Computed properties of FrKLaAgCl6 (F-43m)

This crystal was derived from Fr2ScAgCl6 (Fm-3m; itself a constructed crystal) by replacing 50% of the Fr by K in an ordered pattern, then replacing Sc by La.

Structure relaxed by HSE06 in the program VASP. Relaxed separately: r2SCAN (VASP), the machine-learned potential PET-MAD-S 1.6 and SCAN (VASP).

Computing times, on virtual CPUs of a shared Intel Xeon server
Method | k-points | One run
HSE06 (VASP) | 2×2×2 | 4.7 min on 2 CPUs
r2SCAN (VASP) | 4×4×4 | 2.4 min on 2 CPUs
SCAN (VASP) | 4×4×4 | 5.4 min on 2 CPUs
TM (VASP) | 4×4×4 | 19 min on 2 CPUs
RS-DDH (VASP) | 3×3×3 | 3.5 min on 12 CPUs
HSE06+BSE (VASP) | 4×4×4 | 22 min on 16 CPUs
PET-MAD-S 1.6 | n/a | under 1 s on 1 CPU
One run is the wall time to compute the 10-atom cell from scratch, at fixed geometry with those k-points, plus any analysis of its bands, orbitals and charges, which differs between methods. One run of RS-DDH (VASP) leaves out the run for its permittivity. Semilocal runs correct the energies, forces and stresses of HSE06 (VASP) for a coarse k-mesh, and a single run's time leaves them out. The time of a method with +BSE in its name includes its semilocal bands and screening, but not the run whose gap it borrows.

Optical values are for the mean permittivity over polarisations, from direct transitions, broadened by 0.1 eV or more, and lack excitons, local fields and phonons. They have a k-mesh of their own (6×6×6), which can leave them a few per cent off. The onset of absorption is not the band gap. In tests on known crystals, it was typically 23% too low in PBEsol and 8% too low in r2SCAN. For HSE06 they come from its own bands, often on a coarser mesh. In tests on transparent crystals, the index at 589 nm was typically 11% too high in PBEsol and 6% too high in r2SCAN, and 3 or 4% off with the hybrid HSE06. The HSE06 k-mesh is coarse, which can put its gap about 0.05 eV off.

Property | Method and value
Band gap (eV) | HSE06 gives 4.89, r2SCAN gives 3.94, SCAN gives 3.91
Formation energy (eV/atom) | HSE06 gives −1.965, r2SCAN gives −2.096, PET-MAD-S 1.6 gives −2.120, SCAN gives −2.099
Volume per atom (Å³) | HSE06 gives 33.48, r2SCAN gives 32.74, PET-MAD-S 1.6 gives 32.52, SCAN gives 32.44
Onset of strong absorption (10 per μm), in eV | r2SCAN gives 5.18
Reflectance at 589 nm (%) | HSE06 gives 6.7, r2SCAN gives 8.1
Refractive index at 589 nm | HSE06 gives 1.70, r2SCAN gives 1.79

In HSE06 the gap is indirect; the valence edge is mainly Ag d and Cl p; the conduction edge is mainly Cl s and Ag s. The hybrid RS-DDH in the program VASP disagrees on the onset of strong absorption (10 per μm), giving 7.29 eV.

At 0 K, PBEsol in the program VASP finds it unstable, with imaginary vibration at the zone centre (down to 53i cm⁻¹).

The crystal is cubic, F-43m (No. 216), with a = 11.023 Å. Its sites are Cl 24f (0, 0, 0.2496); La 4b (0, 0, 1/2); Ag 4a (0, 0, 0); K 4d (1/4, 1/4, 3/4); Fr 4c (1/4, 1/4, 1/4). La has 6 Cl at 2.76 Å; Ag has 6 Cl at 2.75 Å.